Relaxed point defects in CaZrS3 (R-3)

Each is one defect in a periodic cell, named by the atoms that it adds and removes. Nearby atoms may have rearranged, and its site needn't be the most stable one. Unless it was free, the lattice is the bulk crystal's, which may come from another functional.

One S vacancy (Ca14S41Zr14), relaxed in r2SCAN+rVV10:
69
Lattice="3.3328 9.6209 -6.1556 -6.6656 7.6968 6.1556 6.6656 19.2419 6.1556" pbc="T T T"
Zr 3.321 9.632 -3.285
S -0.804 13.53 -1.616
S 2.005 15.612 -1.606
S 5.464 17.036 -1.606
S 2.175 11.235 -1.546
Ca 0.098 7.691 -0.467
Ca 3.338 13.477 -0.441
Ca -0.007 3.847 0.418
Ca 0.017 15.372 0.404
Ca 3.353 21.196 0.431
Ca 3.288 9.69 0.524
S 4.54 23.45 1.538
S 4.073 26.899 1.535
S 1.189 6.063 1.59
S -2.005 7.458 1.565
S 0.782 9.547 1.583
S -2.131 11.848 1.595
S 1.33 13.24 1.594
S -2.456 15.332 1.623
S 4.136 15.342 1.603
S 1.148 17.585 1.617
S -2.011 19.024 1.596
S 4.624 19.035 1.61
S 0.789 21.117 1.554
S 8.011 24.839 1.61
S 7.869 29.159 1.568
Zr -3.341 5.76 2.891
Zr 0.006 11.546 2.917
Zr 3.298 17.325 2.925
Zr -0.004 23.108 2.91
Zr 6.653 23.119 2.884
Zr 3.365 28.901 2.917
Zr -0.02 7.693 3.236
Zr 3.343 13.474 3.245
Zr -0.006 19.318 3.165
Zr 3.324 25.039 3.227
Zr 6.743 30.767 3.225
Zr -3.301 13.468 3.254
Zr 6.647 19.255 3.252
S 2.034 11.742 4.547
S 5.817 21.27 4.536
S 2.024 23.312 4.54
S 5.478 24.764 4.531
S 2.509 27.028 4.548
S 5.387 29.05 4.54
S -4.544 7.395 4.552
S -0.824 9.695 4.566
S -4.659 11.792 4.559
S -1.16 13.182 4.57
S -3.916 15.521 4.632
S 2.475 15.451 4.561
S 5.305 17.566 4.583
S 2.014 18.879 4.613
S -0.82 21.238 4.569
S 2.152 30.521 4.565
Ca -0.086 15.487 5.65
Ca -3.358 9.612 5.706
Ca 3.288 21.136 5.708
Ca 0.006 26.933 5.737
Ca 3.351 32.748 5.718
Ca 3.291 17.293 6.601
Ca -0.011 23.094 6.579
Ca 3.359 28.859 6.575
S -2.023 15.198 7.732
S -2.108 19.57 7.731
S 4.154 23.014 7.726
S 1.323 20.981 7.766
S 1.171 25.304 7.756
S 0.826 28.8 7.755
